Relaxed point defects in Al2Te3 (P21/c)

Each is one defect in a periodic cell, named by the atoms that it adds and removes. Nearby atoms may have rearranged, and its site needn't be the most stable one. Unless it was free, the lattice is the bulk crystal's, which may come from another functional.

One interstitial H atom (Al32HTe48, charge +1), loosely relaxed in r2SCAN+rVV10:
81
Lattice="14.4102 0 0.0385 7.2051 -12.8949 0.0192 7.2248 0 -14.2924" pbc="T T T"
Te 18.654 -9.603 -12.804
Te 25.863 -9.606 -12.773
Te 15.078 -7.686 -12.768
Te 22.283 -7.68 -12.753
Te 11.406 -1.048 -12.489
Te 18.611 -1.044 -12.459
Te 14.931 -11.963 -12.416
Te 22.135 -11.957 -12.395
Te 14.987 -3.371 -12.376
Te 22.194 -3.363 -12.356
Te 11.342 -5.376 -12.344
Te 18.545 -5.379 -12.324
Al 17.503 -11.736 -11.751
Al 24.703 -11.735 -11.713
Al 13.902 -5.589 -11.653
Al 13.825 -9.695 -11.568
Al 21.018 -9.688 -11.556
Al 21.108 -5.581 -11.639
Al 10.219 -7.64 -11.504
Al 17.432 -7.65 -11.481
Al 11.38 -1.204 -9.938
Al 18.587 -1.198 -9.904
Al 7.787 -3.246 -9.847
Al 14.992 -3.247 -9.828
Al 14.912 -12.029 -9.737
Al 22.121 -12.026 -9.714
Al 11.307 -5.287 -9.668
Al 18.51 -5.284 -9.648
Te 17.483 -11.825 -9.073
Te 24.694 -11.817 -9.044
Te 13.828 -9.81 -9.021
Te 21.036 -9.805 -9.007
Te 10.187 -7.492 -8.954
Te 13.867 -5.509 -8.976
Te 21.073 -5.51 -8.962
Te 17.388 -7.487 -8.931
Te 6.525 -1.235 -8.654
Te 10.158 -3.153 -8.61
Te 17.361 -3.151 -8.588
Te 13.726 -1.233 -8.642
Te 22.311 -11.712 -5.659
Te 11.437 -9.756 -5.681
Te 18.666 -9.732 -5.679
Te 15.035 -11.703 -5.619
Te 7.723 -7.419 -5.32
Te 14.928 -7.413 -5.282
Te 11.404 -5.421 -5.308
Te 18.606 -5.411 -5.306
Te 7.792 -3.141 -5.249
Te 14.96 -3.138 -5.229
Te 4.119 -1.119 -5.203
Te 11.328 -1.123 -5.189
Al 10.289 -7.629 -4.604
Al 17.487 -7.61 -4.585
Al 17.417 -11.717 -4.504
Al 21.063 -9.706 -4.47
Al 6.684 -0.941 -4.536
Al 13.929 -0.894 -4.547
Al 10.236 -11.722 -4.361
Al 13.794 -9.664 -4.42
Al 11.354 -5.265 -2.759
Al 18.563 -5.25 -2.758
Al 7.778 -3.256 -2.702
Al 14.994 -3.242 -2.679
Al 7.659 -7.319 -2.649
Al 14.881 -7.333 -2.601
Al 4.1 -1.173 -2.53
Al 11.381 -1.246 -2.528
H 18.947 -10.928 -1.889
Te 6.694 -9.631 -1.941
Te 13.8 -9.555 -1.873
Te 10.214 -7.538 -1.926
Te 17.45 -7.526 -1.911
Te 10.202 -11.865 -1.806
Te 17.423 -11.783 -1.825
Te 6.695 -0.977 -1.85
Te 13.905 -0.93 -1.848
Te 6.5 -5.251 -1.491
Te 13.711 -5.234 -1.473
Te 2.946 -3.297 -1.455
Te 10.14 -3.281 -1.421

One interstitial H atom (Al32HTe48, charge -1), loosely relaxed in r2SCAN+rVV10:
81
Lattice="14.4102 0 0.0385 7.2051 -12.8949 0.0192 7.2248 0 -14.2924" pbc="T T T"
Te 18.645 -9.597 -12.771
Te 25.851 -9.612 -12.764
Te 15.091 -7.672 -12.758
Te 22.274 -7.678 -12.731
Te 18.592 -1.035 -12.588
Te 18.577 -5.404 -12.484
Te 11.379 -1.03 -12.488
Te 14.905 -11.944 -12.423
Te 22.137 -11.944 -12.4
Te 22.25 -3.358 -12.355
Te 11.346 -5.398 -12.333
Te 14.976 -3.363 -12.323
Al 24.719 -11.778 -11.707
Al 17.471 -11.722 -11.74
Al 21.099 -5.552 -11.652
Al 13.81 -9.671 -11.569
Al 13.907 -5.595 -11.628
Al 21.016 -9.698 -11.537
Al 10.215 -7.663 -11.49
Al 17.47 -7.58 -11.477
H 19.308 -3.281 -10.433
Al 18.705 -1.701 -10.091
Al 11.356 -1.179 -9.935
Al 18.607 -4.829 -9.822
Al 7.81 -3.242 -9.836
Al 14.931 -3.235 -9.767
Al 14.859 -12.033 -9.743
Al 22.185 -12.025 -9.71
Al 11.29 -5.304 -9.656
Te 24.739 -12.003 -9.106
Te 17.431 -11.817 -9.07
Te 13.839 -9.784 -9.022
Te 21.03 -9.829 -8.993
Te 17.514 -7.182 -8.992
Te 13.837 -5.531 -8.957
Te 21.081 -5.485 -8.981
Te 10.168 -7.508 -8.941
Te 6.518 -1.245 -8.659
Te 10.183 -3.151 -8.606
Te 13.674 -1.188 -8.641
Te 17.173 -3.095 -8.405
Te 11.428 -9.753 -5.688
Te 18.633 -9.742 -5.667
Te 15.067 -11.676 -5.618
Te 22.274 -11.678 -5.6
Te 7.73 -7.399 -5.299
Te 14.938 -7.401 -5.293
Te 11.402 -5.416 -5.311
Te 18.61 -5.399 -5.294
Te 7.759 -3.097 -5.255
Te 14.944 -3.094 -5.193
Te 4.11 -1.088 -5.201
Te 11.317 -1.079 -5.169
Al 10.291 -7.626 -4.601
Al 17.498 -7.609 -4.593
Al 6.68 -0.879 -4.533
Al 13.883 -0.866 -4.486
Al 10.215 -11.704 -4.352
Al 13.799 -9.659 -4.44
Al 21.007 -9.662 -4.419
Al 17.419 -11.694 -4.328
Al 11.366 -5.255 -2.759
Al 18.569 -5.25 -2.745
Al 7.773 -3.217 -2.707
Al 7.686 -7.32 -2.62
Al 14.892 -7.315 -2.616
Al 14.975 -3.202 -2.649
Al 4.093 -1.169 -2.527
Al 11.29 -1.159 -2.489
Te 6.598 -9.538 -1.908
Te 13.799 -9.528 -1.891
Te 10.247 -7.53 -1.926
Te 17.45 -7.524 -1.914
Te 6.663 -0.948 -1.852
Te 10.193 -11.851 -1.798
Te 17.384 -11.841 -1.775
Te 13.859 -0.934 -1.808
Te 6.516 -5.223 -1.497
Te 13.726 -5.228 -1.478
Te 2.94 -3.295 -1.454
Te 10.129 -3.299 -1.454

One interstitial H atom (Al32HTe48, atomic moments summing to 0.6 μB), loosely relaxed in r2SCAN+rVV10:
81
Lattice="14.4102 0 0.0385 7.2051 -12.8949 0.0192 7.2248 0 -14.2924" pbc="T T T"
Te 18.658 -9.609 -12.783
Te 25.859 -9.616 -12.777
Te 15.092 -7.661 -12.772
Te 22.283 -7.666 -12.769
Te 18.592 -1.041 -12.569
Te 18.571 -5.385 -12.482
Te 11.374 -1.057 -12.47
Te 14.913 -11.953 -12.422
Te 22.136 -11.957 -12.402
Te 11.341 -5.368 -12.322
Te 14.995 -3.347 -12.306
Te 22.218 -3.331 -12.336
Al 24.718 -11.769 -11.698
Al 17.483 -11.732 -11.736
Al 21.102 -5.559 -11.663
Al 13.821 -9.668 -11.582
Al 21.04 -9.686 -11.566
Al 13.912 -5.585 -11.633
Al 10.221 -7.658 -11.522
Al 17.474 -7.588 -11.515
H 19.346 -3.293 -10.407
Al 18.726 -1.714 -10.08
Al 11.332 -1.191 -9.914
Al 18.608 -4.832 -9.831
Al 7.787 -3.247 -9.809
Al 14.857 -12.021 -9.744
Al 22.151 -12.044 -9.716
Al 14.925 -3.239 -9.746
Al 11.28 -5.308 -9.646
Te 24.705 -11.995 -9.094
Te 17.434 -11.801 -9.065
Te 13.846 -9.755 -9.029
Te 21.069 -9.781 -9.009
Te 10.135 -7.522 -8.958
Te 17.521 -7.214 -8.999
Te 13.847 -5.56 -8.957
Te 21.086 -5.529 -8.985
Te 10.166 -3.167 -8.576
Te 6.515 -1.229 -8.637
Te 13.657 -1.196 -8.62
Te 17.187 -3.11 -8.401
Te 11.429 -9.753 -5.691
Te 18.64 -9.743 -5.667
Te 15.068 -11.674 -5.619
Te 22.276 -11.677 -5.6
Te 7.727 -7.391 -5.295
Te 14.94 -7.393 -5.291
Te 11.406 -5.417 -5.312
Te 18.616 -5.396 -5.295
Te 7.758 -3.097 -5.252
Te 14.939 -3.097 -5.195
Te 4.109 -1.091 -5.196
Te 11.313 -1.082 -5.172
Al 10.291 -7.626 -4.604
Al 17.503 -7.609 -4.595
Al 6.68 -0.877 -4.531
Al 13.88 -0.866 -4.492
Al 10.217 -11.704 -4.352
Al 13.801 -9.655 -4.444
Al 21.011 -9.66 -4.418
Al 17.42 -11.695 -4.33
Al 11.363 -5.255 -2.761
Al 18.567 -5.25 -2.743
Al 7.768 -3.213 -2.704
Al 14.972 -3.199 -2.651
Al 7.684 -7.32 -2.616
Al 14.893 -7.315 -2.613
Al 4.092 -1.164 -2.523
Al 11.289 -1.158 -2.494
Te 6.597 -9.54 -1.908
Te 13.798 -9.529 -1.897
Te 10.248 -7.532 -1.93
Te 17.455 -7.529 -1.919
Te 6.663 -0.942 -1.851
Te 10.186 -11.849 -1.798
Te 17.383 -11.84 -1.778
Te 13.859 -0.929 -1.813
Te 6.513 -5.221 -1.495
Te 13.722 -5.225 -1.482
Te 2.937 -3.295 -1.457
Te 10.128 -3.297 -1.458

I in place of one Te atom (Al32ITe47, charge +1), relaxed in r2SCAN+rVV10:
80
Lattice="14.4102 0 0.0385 7.2051 -12.8949 0.0192 7.2248 0 -14.2924" pbc="T T T"
Te 18.675 -9.632 -12.8
Te 25.872 -9.643 -12.774
Te 15.098 -7.707 -12.766
Te 22.299 -7.703 -12.747
Te 11.433 -1.075 -12.472
Te 14.954 -11.994 -12.413
Te 22.163 -11.987 -12.377
Te 15.005 -3.387 -12.359
Te 18.636 -1.064 -12.427
Te 11.362 -5.403 -12.342
Te 18.565 -5.404 -12.315
Te 22.21 -3.385 -12.341
Al 17.524 -11.763 -11.744
Al 24.726 -11.757 -11.68
Al 13.839 -9.723 -11.578
Al 21.039 -9.715 -11.552
Al 13.923 -5.611 -11.647
Al 21.127 -5.607 -11.627
Al 10.242 -7.67 -11.504
Al 17.452 -7.678 -11.478
Al 11.399 -1.227 -9.921
Al 18.601 -1.224 -9.873
Al 7.804 -3.272 -9.833
Al 15.014 -3.272 -9.811
Al 14.927 -12.057 -9.735
Al 22.138 -12.047 -9.696
Al 11.325 -5.317 -9.667
Al 18.527 -5.317 -9.638
Te 17.498 -11.846 -9.062
Te 24.706 -11.843 -9.01
Te 13.839 -9.837 -9.03
Te 21.047 -9.827 -9.003
Te 10.21 -7.525 -8.953
Te 13.883 -5.535 -8.969
Te 17.408 -7.523 -8.927
Te 21.089 -5.536 -8.949
Te 10.18 -3.185 -8.602
Te 17.382 -3.188 -8.566
Te 6.547 -1.259 -8.637
Te 13.747 -1.257 -8.624
Te 11.47 -9.707 -5.653
Te 18.695 -9.679 -5.658
Te 15.051 -11.667 -5.628
Te 22.318 -11.638 -5.639
Te 7.768 -7.362 -5.276
Te 11.432 -5.363 -5.276
Te 18.645 -5.389 -5.268
Te 14.95 -7.368 -5.247
Te 7.824 -3.084 -5.224
Te 15.012 -3.091 -5.206
Te 4.13 -1.07 -5.207
Te 11.377 -1.106 -5.226
Al 17.457 -11.704 -4.584
Al 10.326 -7.579 -4.568
Al 17.503 -7.574 -4.545
Al 6.691 -0.892 -4.52
Al 13.98 -0.845 -4.542
Al 10.249 -11.676 -4.353
Al 13.829 -9.627 -4.402
Al 21.081 -9.638 -4.405
Al 11.392 -5.234 -2.726
Al 18.597 -5.232 -2.719
Al 7.771 -3.202 -2.677
Al 15.016 -3.209 -2.655
Al 7.714 -7.299 -2.598
Al 14.912 -7.301 -2.564
Al 11.413 -1.318 -2.589
Al 4.091 -1.148 -2.531
I 17.461 -11.869 -1.926
Te 13.876 -9.553 -1.856
Te 6.648 -9.54 -1.898
Te 10.275 -7.497 -1.889
Te 17.477 -7.503 -1.874
Te 10.173 -11.846 -1.801
Te 6.666 -0.928 -1.841
Te 13.892 -0.894 -1.846
Te 6.539 -5.214 -1.465
Te 13.741 -5.199 -1.439
Te 2.961 -3.272 -1.436
Te 10.146 -3.257 -1.399

I in place of one Te atom (Al32ITe47, charge -1), relaxed in r2SCAN+rVV10:
80
Lattice="14.4102 0 0.0385 7.2051 -12.8949 0.0192 7.2248 0 -14.2924" pbc="T T T"
Te 18.666 -9.631 -12.82
Te 25.892 -9.65 -12.754
Te 15.106 -7.706 -12.769
Te 22.289 -7.702 -12.768
Te 14.953 -11.989 -12.38
Te 22.192 -11.999 -12.381
Te 22.201 -3.381 -12.352
Te 11.427 -1.06 -12.442
Te 11.362 -5.4 -12.299
Te 18.551 -5.385 -12.343
Te 14.954 -3.367 -12.307
Te 18.727 -1.048 -12.312
Al 17.521 -11.746 -11.715
Al 21.11 -5.601 -11.651
Al 24.751 -11.765 -11.641
Al 21.042 -9.728 -11.576
Al 13.93 -5.617 -11.63
Al 13.85 -9.71 -11.548
Al 10.231 -7.677 -11.519
Al 17.463 -7.665 -11.491
Al 11.381 -1.231 -9.892
Al 7.8 -3.264 -9.841
Al 14.992 -3.283 -9.768
Al 18.621 -1.201 -9.777
Al 14.922 -12.065 -9.698
Al 22.125 -12.063 -9.701
Al 18.52 -5.298 -9.667
Al 11.328 -5.347 -9.609
Te 17.494 -11.841 -9.037
Te 24.676 -11.827 -8.967
Te 13.832 -9.845 -8.997
Te 21.031 -9.839 -9.024
Te 10.186 -7.567 -8.974
Te 13.908 -5.577 -8.966
Te 21.08 -5.529 -8.972
Te 17.433 -7.517 -8.939
Te 10.159 -3.196 -8.585
Te 6.577 -1.274 -8.558
Te 13.73 -1.256 -8.598
Te 17.377 -3.197 -8.535
Te 11.683 -5.733 -5.85
Te 22.285 -11.708 -5.588
Te 11.44 -9.831 -5.618
Te 18.735 -9.741 -5.639
Te 15.099 -11.701 -5.522
Te 7.76 -7.365 -5.415
Te 15.046 -7.493 -5.272
Te 18.611 -5.39 -5.268
Te 14.987 -3.087 -5.228
Te 4.156 -1.129 -5.156
Te 11.284 -1.027 -5.243
Te 7.892 -3.107 -4.99
Al 10.34 -7.584 -4.734
Al 17.589 -7.638 -4.537
Al 13.833 -0.897 -4.508
Al 13.81 -9.683 -4.385
Al 21.124 -9.621 -4.424
Al 6.712 -0.903 -4.401
Al 10.201 -11.76 -4.314
Al 17.488 -11.682 -4.334
Al 11.735 -4.882 -3.413
Al 11.45 -2.434 -2.904
Al 7.764 -7.102 -2.747
Al 18.572 -5.214 -2.714
Al 15.015 -3.225 -2.662
Al 14.973 -7.374 -2.59
Al 4.036 -1.127 -2.476
Al 7.805 -3.074 -2.404
Te 10.33 -6.94 -2.172
Te 13.743 -9.513 -1.852
Te 6.842 -9.377 -1.933
Te 17.535 -7.514 -1.873
Te 13.622 -1.112 -1.877
Te 9.991 -11.885 -1.777
I 17.523 -11.495 -1.836
Te 6.537 -0.801 -1.752
Te 13.782 -5.287 -1.591
Te 6.475 -5.189 -1.454
Te 2.94 -3.274 -1.425
Te 9.837 -2.635 -0.923

I in place of one Te atom (Al32ITe47, atomic moments summing to 0.4 μB), relaxed in r2SCAN+rVV10:
80
Lattice="14.4102 0 0.0385 7.2051 -12.8949 0.0192 7.2248 0 -14.2924" pbc="T T T"
Te 18.67 -9.623 -12.802
Te 25.883 -9.624 -12.768
Te 15.097 -7.696 -12.768
Te 22.306 -7.692 -12.744
Te 11.428 -1.062 -12.461
Te 14.949 -11.983 -12.408
Te 22.166 -11.974 -12.398
Te 15.006 -3.383 -12.364
Te 18.632 -1.067 -12.434
Te 11.362 -5.393 -12.336
Te 18.567 -5.391 -12.32
Te 22.216 -3.375 -12.337
Al 24.732 -11.754 -11.7
Al 17.519 -11.75 -11.732
Al 13.843 -9.709 -11.567
Al 21.04 -9.707 -11.561
Al 13.924 -5.602 -11.646
Al 21.13 -5.595 -11.629
Al 10.246 -7.663 -11.492
Al 17.452 -7.663 -11.482
Al 11.395 -1.214 -9.909
Al 18.603 -1.211 -9.883
Al 7.804 -3.255 -9.829
Al 15.02 -3.262 -9.817
Al 14.929 -12.048 -9.728
Al 22.14 -12.04 -9.72
Al 11.325 -5.301 -9.661
Al 18.529 -5.3 -9.645
Te 17.5 -11.829 -9.055
Te 24.705 -11.828 -9.026
Te 13.848 -9.827 -9.018
Te 21.041 -9.826 -9.013
Te 13.885 -5.521 -8.967
Te 10.215 -7.51 -8.942
Te 17.416 -7.507 -8.931
Te 21.089 -5.522 -8.949
Te 10.177 -3.176 -8.591
Te 17.385 -3.173 -8.565
Te 6.543 -1.245 -8.628
Te 13.757 -1.246 -8.639
Te 11.474 -9.732 -5.661
Te 15.104 -11.664 -5.557
Te 22.332 -11.624 -5.624
Te 18.665 -9.738 -5.627
Te 7.75 -7.375 -5.284
Te 11.424 -5.408 -5.284
Te 18.608 -5.394 -5.283
Te 11.371 -1.006 -5.318
Te 14.955 -7.387 -5.24
Te 7.801 -3.091 -5.223
Te 14.987 -3.085 -5.21
Te 4.137 -1.076 -5.186
Al 10.311 -7.608 -4.578
Al 17.515 -7.606 -4.551
Al 13.949 -0.819 -4.562
Al 6.707 -0.882 -4.505
Al 13.822 -9.642 -4.385
Al 21.048 -9.639 -4.403
Al 10.253 -11.683 -4.338
Al 17.47 -11.717 -4.328
Al 11.868 -2.377 -3.085
Al 11.405 -5.175 -2.718
Al 18.58 -5.239 -2.733
Al 7.778 -3.216 -2.673
Al 7.727 -7.309 -2.602
Al 14.912 -7.311 -2.558
Al 15.002 -3.178 -2.647
Al 4.117 -1.142 -2.507
Te 6.654 -9.541 -1.898
Te 10.283 -7.502 -1.916
Te 17.481 -7.509 -1.881
Te 13.793 -0.936 -1.886
Te 10.164 -11.852 -1.789
I 17.459 -11.696 -1.816
Te 13.775 -9.504 -1.844
Te 6.687 -0.929 -1.83
Te 6.52 -5.231 -1.489
Te 2.969 -3.273 -1.451
Te 13.768 -5.212 -1.428
Te 10.074 -3.256 -1.351

I in place of one Te atom (Al32ITe47, charge +1), relaxed in HSE06:
80
Lattice="14.4102 0 0.0385 7.2051 -12.8949 0.0192 7.2248 0 -14.2924" pbc="T T T"
Te 18.68 -9.626 -12.782
Te 15.096 -7.714 -12.751
Te 25.88 -9.634 -12.748
Te 22.296 -7.711 -12.732
Te 11.438 -1.044 -12.454
Te 14.96 -11.985 -12.4
Te 22.169 -11.98 -12.365
Te 15.01 -3.413 -12.357
Te 18.637 -1.037 -12.412
Te 11.369 -5.408 -12.334
Te 18.57 -5.41 -12.306
Te 22.217 -3.411 -12.339
Al 17.522 -11.746 -11.734
Al 24.724 -11.741 -11.674
Al 13.845 -9.726 -11.569
Al 13.922 -5.623 -11.648
Al 21.125 -5.618 -11.627
Al 21.041 -9.719 -11.545
Al 10.241 -7.663 -11.506
Al 17.452 -7.673 -11.48
Al 11.395 -1.223 -9.918
Al 18.601 -1.22 -9.873
Al 7.799 -3.274 -9.84
Al 15.008 -3.275 -9.819
Al 14.929 -12.068 -9.737
Al 22.139 -12.06 -9.699
Al 11.326 -5.301 -9.674
Al 18.53 -5.299 -9.646
Te 17.491 -11.853 -9.068
Te 24.699 -11.85 -9.019
Te 13.832 -9.864 -9.03
Te 21.042 -9.854 -9.006
Te 10.206 -7.494 -8.97
Te 13.878 -5.531 -8.986
Te 21.084 -5.532 -8.965
Te 17.403 -7.491 -8.942
Te 6.548 -1.264 -8.653
Te 10.172 -3.181 -8.62
Te 17.374 -3.181 -8.589
Te 13.747 -1.263 -8.641
Te 15.051 -11.657 -5.613
Te 22.323 -11.631 -5.617
Te 11.478 -9.715 -5.64
Te 18.704 -9.684 -5.641
Te 7.774 -7.369 -5.264
Te 11.44 -5.398 -5.261
Te 18.646 -5.418 -5.256
Te 14.956 -7.367 -5.234
Te 7.828 -3.058 -5.222
Te 15.007 -3.065 -5.202
Te 4.138 -1.067 -5.2
Te 11.381 -1.099 -5.214
Al 17.458 -11.705 -4.585
Al 10.324 -7.6 -4.563
Al 17.501 -7.59 -4.538
Al 6.69 -0.88 -4.52
Al 13.978 -0.83 -4.539
Al 10.256 -11.681 -4.352
Al 13.832 -9.619 -4.396
Al 21.087 -9.634 -4.396
Al 11.39 -5.244 -2.725
Al 18.599 -5.233 -2.718
Al 7.772 -3.206 -2.687
Al 15.015 -3.205 -2.661
Al 7.714 -7.282 -2.6
Al 14.915 -7.288 -2.564
Al 11.42 -1.341 -2.594
Al 4.089 -1.161 -2.538
I 17.462 -11.908 -1.943
Te 6.652 -9.512 -1.898
Te 13.866 -9.523 -1.858
Te 10.266 -7.497 -1.899
Te 17.47 -7.49 -1.883
Te 6.655 -0.95 -1.855
Te 13.893 -0.896 -1.859
Te 10.159 -11.873 -1.815
Te 6.539 -5.204 -1.474
Te 13.744 -5.191 -1.456
Te 2.958 -3.276 -1.45
Te 10.142 -3.268 -1.414

I in place of one Te atom (Al32ITe47, atomic moments summing to 0.4 μB), relaxed in HSE06:
80
Lattice="14.4102 0 0.0385 7.2051 -12.8949 0.0192 7.2248 0 -14.2924" pbc="T T T"
Te 18.674 -9.618 -12.784
Te 25.885 -9.618 -12.75
Te 15.097 -7.706 -12.747
Te 22.303 -7.702 -12.726
Te 14.958 -11.974 -12.395
Te 22.173 -11.963 -12.384
Te 15.015 -3.41 -12.365
Te 11.428 -1.035 -12.447
Te 18.636 -1.039 -12.418
Te 11.369 -5.399 -12.327
Te 18.576 -5.396 -12.311
Te 22.22 -3.399 -12.335
Al 17.519 -11.735 -11.723
Al 24.731 -11.738 -11.693
Al 13.843 -9.714 -11.561
Al 21.04 -9.711 -11.55
Al 13.922 -5.615 -11.647
Al 21.13 -5.608 -11.628
Al 10.247 -7.658 -11.495
Al 17.456 -7.659 -11.483
Al 11.4 -1.211 -9.909
Al 18.603 -1.206 -9.882
Al 7.802 -3.261 -9.836
Al 15.009 -3.263 -9.826
Al 14.931 -12.058 -9.73
Al 22.14 -12.055 -9.72
Al 11.326 -5.285 -9.668
Al 18.533 -5.285 -9.651
Te 17.492 -11.843 -9.061
Te 24.696 -11.836 -9.034
Te 21.04 -9.854 -9.011
Te 13.845 -9.85 -9.022
Te 10.211 -7.481 -8.958
Te 13.88 -5.519 -8.984
Te 21.085 -5.52 -8.964
Te 17.408 -7.477 -8.945
Te 10.172 -3.167 -8.612
Te 17.375 -3.168 -8.593
Te 6.547 -1.251 -8.648
Te 13.759 -1.251 -8.644
Te 22.332 -11.613 -5.616
Te 11.479 -9.739 -5.633
Te 18.673 -9.745 -5.595
Te 15.103 -11.658 -5.544
Te 7.759 -7.381 -5.265
Te 11.429 -5.429 -5.269
Te 18.619 -5.424 -5.27
Te 11.387 -1.003 -5.313
Te 14.961 -7.391 -5.223
Te 7.809 -3.064 -5.218
Te 14.981 -3.062 -5.207
Te 4.147 -1.069 -5.182
Al 10.312 -7.622 -4.568
Al 13.954 -0.803 -4.565
Al 17.512 -7.619 -4.544
Al 6.705 -0.869 -4.505
Al 13.828 -9.639 -4.379
Al 21.056 -9.635 -4.392
Al 10.252 -11.691 -4.34
Al 17.469 -11.725 -4.332
Al 11.854 -2.383 -3.094
Al 11.399 -5.178 -2.72
Al 18.579 -5.247 -2.731
Al 7.776 -3.217 -2.679
Al 15.014 -3.174 -2.656
Al 7.729 -7.295 -2.598
Al 14.911 -7.295 -2.558
Al 4.111 -1.157 -2.518
Te 6.646 -9.514 -1.895
Te 10.276 -7.5 -1.923
Te 17.471 -7.506 -1.89
Te 13.78 -0.958 -1.911
Te 10.16 -11.875 -1.804
I 17.463 -11.71 -1.832
Te 13.77 -9.477 -1.848
Te 6.669 -0.948 -1.845
Te 6.516 -5.222 -1.501
Te 13.765 -5.192 -1.457
Te 2.976 -3.28 -1.465
Te 10.07 -3.264 -1.366

I in place of one Te atom (Al32ITe47, charge -1), relaxed in HSE06:
80
Lattice="14.4102 0 0.0385 7.2051 -12.8949 0.0192 7.2248 0 -14.2924" pbc="T T T"
Te 18.676 -9.629 -12.798
Te 22.289 -7.709 -12.755
Te 25.891 -9.64 -12.743
Te 15.098 -7.713 -12.743
Te 14.959 -11.984 -12.367
Te 22.204 -11.993 -12.365
Te 11.433 -1.033 -12.427
Te 11.372 -5.411 -12.298
Te 18.556 -5.384 -12.335
Te 14.977 -3.393 -12.318
Te 22.206 -3.403 -12.345
Te 18.716 -1.025 -12.309
Al 17.52 -11.733 -11.707
Al 21.109 -5.613 -11.651
Al 24.752 -11.746 -11.631
Al 21.05 -9.731 -11.571
Al 13.928 -5.624 -11.626
Al 13.845 -9.717 -11.544
Al 10.232 -7.672 -11.516
Al 17.466 -7.658 -11.499
Al 11.386 -1.229 -9.89
Al 7.799 -3.272 -9.844
Al 14.984 -3.289 -9.78
Al 18.62 -1.197 -9.781
Al 14.924 -12.074 -9.7
Al 22.126 -12.078 -9.7
Al 18.524 -5.283 -9.675
Al 11.327 -5.329 -9.622
Te 17.488 -11.853 -9.045
Te 24.669 -11.835 -8.969
Te 13.832 -9.863 -9.004
Te 21.02 -9.867 -9.031
Te 10.187 -7.532 -8.976
Te 17.426 -7.488 -8.96
Te 13.888 -5.572 -8.964
Te 21.075 -5.532 -8.987
Te 10.159 -3.192 -8.601
Te 17.366 -3.193 -8.563
Te 6.581 -1.278 -8.58
Te 13.735 -1.266 -8.608
Te 11.711 -5.774 -5.853
Te 22.278 -11.702 -5.572
Te 11.455 -9.825 -5.597
Te 18.738 -9.756 -5.607
Te 15.103 -11.699 -5.513
Te 7.767 -7.364 -5.391
Te 15.034 -7.479 -5.254
Te 18.616 -5.424 -5.248
Te 14.987 -3.061 -5.224
Te 11.29 -1.045 -5.239
Te 4.155 -1.118 -5.149
Te 7.889 -3.073 -4.988
Al 10.344 -7.592 -4.726
Al 17.576 -7.657 -4.535
Al 13.827 -0.888 -4.502
Al 13.825 -9.68 -4.377
Al 21.128 -9.615 -4.417
Al 6.704 -0.885 -4.402
Al 10.201 -11.756 -4.321
Al 17.49 -11.703 -4.33
Al 11.733 -4.891 -3.424
Al 11.439 -2.45 -2.901
Al 7.774 -7.098 -2.736
Al 18.567 -5.227 -2.707
Al 15.009 -3.23 -2.672
Al 14.978 -7.359 -2.588
Al 4.033 -1.135 -2.483
Al 7.821 -3.062 -2.412
Te 10.34 -6.935 -2.176
Te 13.748 -9.485 -1.853
Te 6.83 -9.36 -1.935
Te 17.535 -7.532 -1.887
Te 13.614 -1.138 -1.887
Te 9.979 -11.904 -1.799
I 17.517 -11.469 -1.846
Te 6.526 -0.815 -1.766
Te 13.769 -5.285 -1.613
Te 6.485 -5.171 -1.482
Te 2.934 -3.276 -1.448
Te 9.831 -2.623 -0.912

Cl in place of one Te atom (Al32ClTe47, charge +1), relaxed in r2SCAN+rVV10:
80
Lattice="14.4102 0 0.0385 7.2051 -12.8949 0.0192 7.2248 0 -14.2924" pbc="T T T"
Te 18.67 -9.577 -12.782
Te 25.874 -9.594 -12.765
Te 15.098 -7.662 -12.746
Te 22.296 -7.655 -12.723
Te 11.427 -1.018 -12.476
Te 14.946 -11.941 -12.403
Te 22.16 -11.931 -12.376
Te 14.996 -3.34 -12.365
Te 18.627 -1.021 -12.428
Te 11.356 -5.361 -12.329
Te 18.558 -5.356 -12.295
Te 22.199 -3.333 -12.343
Al 17.517 -11.711 -11.736
Al 24.725 -11.711 -11.683
Al 13.834 -9.673 -11.558
Al 13.919 -5.563 -11.641
Al 21.123 -5.554 -11.617
Al 21.033 -9.666 -11.534
Al 10.241 -7.631 -11.483
Al 17.448 -7.629 -11.452
Al 11.398 -1.179 -9.927
Al 18.599 -1.175 -9.875
Al 7.794 -3.218 -9.836
Al 15.021 -3.227 -9.817
Al 14.928 -12.007 -9.726
Al 22.142 -11.994 -9.697
Al 11.325 -5.275 -9.656
Al 18.529 -5.268 -9.62
Te 17.501 -11.802 -9.056
Te 24.71 -11.794 -9.01
Te 13.852 -9.786 -9.009
Te 21.042 -9.783 -8.985
Te 13.887 -5.483 -8.964
Te 10.21 -7.478 -8.932
Te 17.415 -7.474 -8.9
Te 21.092 -5.482 -8.939
Te 10.173 -3.137 -8.616
Te 17.382 -3.135 -8.56
Te 6.542 -1.209 -8.633
Te 13.752 -1.213 -8.64
Te 15.056 -11.697 -5.579
Te 22.329 -11.66 -5.634
Te 11.477 -9.739 -5.636
Te 18.686 -9.744 -5.581
Te 7.753 -7.406 -5.264
Te 11.416 -5.397 -5.286
Te 18.638 -5.435 -5.261
Te 11.395 -1.175 -5.321
Te 14.947 -7.4 -5.23
Te 7.814 -3.109 -5.224
Te 15.029 -3.132 -5.206
Te 4.122 -1.102 -5.182
Al 17.469 -11.815 -4.574
Al 10.316 -7.611 -4.562
Al 13.983 -0.882 -4.581
Al 17.494 -7.612 -4.511
Al 6.68 -0.925 -4.501
Al 21.089 -9.684 -4.369
Al 13.829 -9.65 -4.363
Al 10.25 -11.702 -4.333
Al 11.377 -5.243 -2.737
Al 18.575 -5.245 -2.712
Al 7.753 -3.228 -2.677
Al 14.995 -3.213 -2.653
Al 11.379 -1.337 -2.695
Al 7.696 -7.326 -2.587
Al 14.899 -7.315 -2.545
Al 4.092 -1.158 -2.504
Cl 17.533 -12.188 -2.316
Te 6.659 -9.576 -1.864
Te 10.263 -7.498 -1.883
Te 13.83 -0.888 -1.886
Te 10.163 -11.862 -1.782
Te 13.877 -9.569 -1.82
Te 17.46 -7.51 -1.846
Te 6.675 -0.947 -1.821
Te 6.523 -5.233 -1.461
Te 13.722 -5.202 -1.439
Te 2.941 -3.28 -1.426
Te 10.139 -3.237 -1.424
